Relaxed structures from a DFT study of F on O's site in amorphous In-Ga oxide (In:Ga = 1:1)

They can include metastable forms and reference structures, such as a clean host or a free molecule. Learned potentials proposed many of the starting structures, and made any amorphous part.

A periodic cell (FGa36In36O107, charge +1), relaxed in r2SCAN:
180
Lattice="13.1988 0 0 0 13.1988 0 0 0 13.1988" pbc="T T T"
O 6.291 3.483 0.066
Ga 7.468 12.223 0.089
In 12.365 9.718 0.247
In 4.819 10.05 0.239
O 0.625 3.771 0.344
In 6.922 7.533 0.337
Ga 10.485 12.936 0.378
Ga 6.037 1.635 0.503
Ga 5.046 4.718 0.55
O 2.265 6.13 0.671
O 8.957 6.918 0.672
O 2.996 9.002 0.726
O 11.814 11.734 0.875
O 1.532 11.873 1.044
In 12.405 5.055 1.071
O 11.017 3.473 1.177
O 12.979 1.172 1.287
In 8.975 2.869 1.277
O 6.514 9.253 1.387
O 9.761 0.904 1.587
O 5.777 6.094 1.559
O 4.789 0.924 1.716
O 3.762 3.977 1.724
O 4.023 11.151 1.736
Ga 0 12.6 1.73
O 12.004 6.902 1.825
O 10.699 9.275 1.815
Ga 10.207 7.499 1.893
O 0.522 9.433 1.858
Ga 2.304 10.293 1.929
O 7.113 12.194 1.889
O 7.232 1.976 2.105
Ga 12.004 2.384 2.297
Ga 3.982 2.303 2.578
In 2.855 5.91 2.646
O 8.362 4.215 2.88
Ga 13.151 7.992 2.886
In 5.253 12.273 2.899
O 13.034 3.806 2.97
Ga 6.954 9.313 3.126
In 8.346 0.278 3.154
O 2.371 1.798 3.317
Ga 5.879 6.311 3.437
O 1.122 6.75 3.527
O 12.998 12.341 3.51
Ga 6.945 3.114 3.648
O 9.856 6.864 3.585
O 4.229 7.125 3.635
In 10.646 10.296 3.634
O 9.995 12.27 3.691
O 11.413 1.647 3.81
Ga 1.301 3.228 3.842
O 7.099 7.599 3.807
O 2.41 10.135 3.792
O 5.138 2.579 4
Ga 9.374 5.147 4.057
O 8.577 9.748 4.128
O 5.689 10.194 4.116
O 2.553 4.532 4.242
O 12.434 8.999 4.27
Ga 11.495 13.07 4.42
O 6.167 4.841 4.549
O 8.045 1.918 4.617
O 7.002 12.526 4.61
O 4.251 12.93 4.615
In 4.002 8.989 4.748
In 0.646 10.81 4.706
O 10.583 4.255 5.094
In 2.501 0.766 5.194
In 8.769 7.821 5.205
O 0.819 2.334 5.438
In 4.291 3.781 5.5
O 11.642 11.059 5.472
In 11.935 2.658 5.595
In 1.414 6.221 5.561
O 8.516 5.803 5.699
In 7.492 10.761 5.722
Ga 5.642 13.047 5.782
O 2.58 7.972 5.854
O 1.355 12.458 5.893
O 11.502 0.55 6.118
Ga 7.775 1.877 6.431
O 0.049 4.695 6.36
Ga 6.902 5.226 6.504
In 12.152 9.059 6.486
O 3.254 2.183 6.585
O 10.275 8.29 6.555
O 6.007 1.37 6.698
O 2.911 5.053 6.724
O 5.488 6.728 6.661
O 4.973 9.527 6.679
O 0.819 10.084 6.731
Ga 9.766 4.354 6.764
O 7.657 8.846 6.835
O 8.111 3.596 6.906
O 5.523 4.15 7.126
O 0.226 7.41 7.077
O 9.051 11.287 7.18
O 6.295 11.819 7.168
In 1.584 3.396 7.259
In 11.024 12.11 7.267
O 11.021 3.054 7.442
Ga 1.907 8.691 7.446
O 3.727 12.571 7.384
Ga 6.027 8.253 7.521
Ga 1.882 11.686 7.469
O 8.769 0.893 7.629
Ga 4.046 6.116 7.707
Ga 4.679 10.976 7.835
In 12.374 5.781 7.978
O 10.306 5.547 8.071
O 2.925 10.239 8.143
In 4.521 1.193 8.23
In 9.386 9.336 8.188
O 11.484 10.221 8.272
Ga 10.223 1.767 8.447
O 7.273 5.591 8.411
O 2.923 7.412 8.447
In 7.836 12.403 8.662
O 11.287 0.305 8.915
O 1.07 2.086 8.929
O 0.98 4.84 8.926
Ga 5.878 4.217 8.976
O 0.95 12.131 9.03
Ga 8.855 6.116 9.092
O 4.425 2.988 9.189
O 4.598 5.54 9.396
O 5.883 8.171 9.354
O 1.107 9.046 9.469
O 6.262 0.378 9.626
O 9.33 7.797 9.63
O 8.239 10.478 9.692
O 4.963 10.813 9.726
Ga 1.532 0.512 9.824
In 1.457 6.895 9.803
O 12.549 6.839 9.854
In 12.86 10.529 9.886
O 3.362 0.574 9.966
O 9.585 2.526 9.994
Ga 0.754 3.496 10.141
In 2.969 9.788 10.251
O 8.885 13.031 10.416
O 6.741 3.42 10.453
Ga 10.715 13.13 10.627
In 6.572 9.644 10.679
In 7.782 1.574 10.788
O 8.949 5.399 10.839
O 11.179 11.35 10.85
In 4.926 6.888 10.866
O 12.38 3.143 11.007
In 4.852 12.644 11.038
In 4.008 2.691 11.14
O 2.908 7.763 11.227
In 10.481 3.918 11.319
O 1.952 3.019 11.482
F 1.188 5.575 11.493
In 9.531 10.31 11.469
O 1.001 0.285 11.62
Ga 12.258 7.148 11.616
In 9.44 7.21 11.815
O 3.242 11.244 11.784
Ga 7.397 4.419 11.866
O 0.453 10.539 11.871
O 11.051 8.655 11.97
O 8.107 8.854 12.016
O 6.494 6.019 12.079
O 5.401 8.523 12.127
O 11.194 0.787 12.188
O 4.842 1.21 12.236
O 3.936 4.654 12.226
O 6.171 11.337 12.249
O 11.318 5.723 12.354
Ga 1.586 11.876 12.39
In 13.149 1.904 12.538
O 8.827 3.4 12.5
O 0.307 7.902 12.684
O 7.429 0.805 12.757
Ga 2.139 4.515 12.807
Ga 2.102 7.755 12.969
O 9.2 11.681 13.023

A periodic cell (FGa36In36O107, charge +1), relaxed in HSE06:
180
Lattice="13.1988 0 0 0 13.1988 0 0 0 13.1988" pbc="T T T"
O 6.276 3.481 0.068
Ga 7.45 12.238 0.075
In 12.374 9.714 0.242
O 0.603 3.773 0.329
In 6.933 7.515 0.335
In 4.853 10.026 0.262
Ga 10.469 12.924 0.375
Ga 6.023 1.639 0.502
Ga 5.031 4.703 0.579
O 2.288 6.128 0.678
O 8.967 6.939 0.66
O 3.01 9.01 0.701
O 11.796 11.722 0.87
O 1.51 11.861 1.019
In 12.382 5.041 1.063
O 11.022 3.457 1.22
O 12.98 1.16 1.269
In 8.986 2.861 1.303
O 6.528 9.225 1.392
O 9.722 0.882 1.576
O 5.802 6.081 1.559
O 4.778 0.953 1.729
O 4.013 11.169 1.692
Ga 13.184 12.587 1.714
O 3.78 3.998 1.792
O 12.007 6.879 1.837
O 10.716 9.26 1.832
O 0.529 9.409 1.835
Ga 10.214 7.49 1.894
Ga 2.302 10.29 1.9
O 7.075 12.217 1.872
O 7.23 1.984 2.105
Ga 12.052 2.383 2.307
Ga 3.987 2.317 2.621
In 2.841 5.906 2.663
O 8.381 4.189 2.914
Ga 13.151 7.989 2.884
In 5.222 12.27 2.883
O 13.073 3.799 2.964
In 8.327 0.261 3.144
Ga 6.936 9.305 3.142
O 2.382 1.82 3.377
Ga 5.878 6.306 3.438
O 1.127 6.762 3.542
O 12.98 12.307 3.489
O 9.84 6.854 3.58
O 4.228 7.122 3.619
In 10.641 10.29 3.628
Ga 6.951 3.104 3.66
O 9.981 12.254 3.674
O 11.45 1.617 3.8
O 7.083 7.601 3.833
O 2.407 10.136 3.763
Ga 1.303 3.244 3.898
O 5.144 2.598 4.033
Ga 9.387 5.138 4.076
O 8.568 9.741 4.13
O 5.641 10.192 4.07
O 2.553 4.55 4.277
O 12.446 9.017 4.26
Ga 11.484 13.036 4.407
O 8.025 1.881 4.619
O 6.175 4.85 4.562
O 7.018 12.492 4.615
O 4.273 12.944 4.609
In 3.989 8.989 4.727
In 0.66 10.815 4.689
O 10.6 4.236 5.101
In 2.533 0.776 5.223
In 8.768 7.817 5.202
O 0.792 2.36 5.481
In 4.299 3.796 5.527
O 11.628 11.063 5.458
In 11.904 2.598 5.603
In 1.428 6.237 5.572
O 8.534 5.807 5.71
In 7.548 10.774 5.733
Ga 5.661 13.024 5.779
O 2.583 7.981 5.851
O 1.384 12.459 5.867
O 11.478 0.521 6.102
Ga 7.767 1.874 6.434
O 0.079 4.758 6.381
Ga 6.917 5.218 6.513
O 10.272 8.329 6.53
In 12.152 9.08 6.465
O 3.245 2.203 6.601
O 6.008 1.342 6.706
O 2.927 5.055 6.747
O 5.5 6.72 6.695
O 4.963 9.525 6.666
O 0.825 10.099 6.706
Ga 9.787 4.347 6.768
O 7.661 8.861 6.824
O 8.129 3.594 6.872
O 5.546 4.136 7.141
O 0.223 7.453 7.08
O 9.061 11.293 7.199
O 6.307 11.797 7.163
In 1.569 3.425 7.264
In 11.028 12.103 7.268
O 11.003 3.021 7.44
Ga 1.9 8.699 7.438
O 3.737 12.576 7.379
Ga 6.031 8.269 7.503
Ga 1.881 11.688 7.454
O 8.74 0.901 7.651
Ga 4.052 6.121 7.729
Ga 4.678 10.973 7.823
In 12.396 5.824 7.984
O 10.339 5.542 8.066
O 2.92 10.246 8.13
In 4.525 1.201 8.229
In 9.393 9.339 8.184
O 11.498 10.227 8.254
O 7.306 5.572 8.413
O 2.908 7.41 8.442
Ga 10.197 1.761 8.47
In 7.827 12.396 8.665
O 11.26 0.295 8.913
O 1.055 2.1 8.921
O 0.964 4.847 8.943
Ga 5.899 4.221 8.993
O 0.94 12.146 9.003
Ga 8.883 6.115 9.086
O 4.478 2.97 9.229
O 5.898 8.193 9.341
O 4.621 5.548 9.41
O 1.116 9.07 9.474
O 6.248 0.356 9.628
O 9.35 7.801 9.607
O 8.237 10.478 9.691
O 4.954 10.808 9.718
Ga 1.521 0.521 9.806
In 1.464 6.921 9.815
O 3.349 0.587 9.949
O 12.571 6.857 9.866
In 12.858 10.539 9.871
O 9.577 2.512 10.025
Ga 0.721 3.495 10.137
In 2.973 9.797 10.233
O 8.868 13.037 10.404
O 6.794 3.428 10.453
Ga 10.693 13.113 10.624
In 6.573 9.661 10.675
In 7.751 1.558 10.767
O 8.981 5.418 10.834
In 4.966 6.923 10.841
O 11.147 11.328 10.807
O 12.356 3.143 11.017
In 4.826 12.639 11.031
In 3.963 2.665 11.149
O 2.934 7.773 11.216
In 10.464 3.924 11.327
O 1.922 3.019 11.47
F 1.212 5.597 11.498
In 9.524 10.302 11.47
O 0.99 0.297 11.6
Ga 12.267 7.148 11.628
O 3.201 11.266 11.729
In 9.445 7.215 11.808
Ga 7.387 4.412 11.894
O 0.403 10.569 11.861
O 11.052 8.642 11.988
O 8.113 8.848 11.992
O 6.498 6.024 12.066
O 5.424 8.531 12.122
O 11.192 0.754 12.183
O 4.824 1.196 12.231
O 6.15 11.338 12.248
O 3.915 4.581 12.27
O 11.338 5.717 12.357
Ga 1.563 11.882 12.366
In 13.132 1.895 12.527
O 8.845 3.475 12.56
O 7.406 0.816 12.739
O 0.332 7.913 12.664
Ga 2.118 4.514 12.806
Ga 2.122 7.745 12.963
O 9.176 11.684 13.002
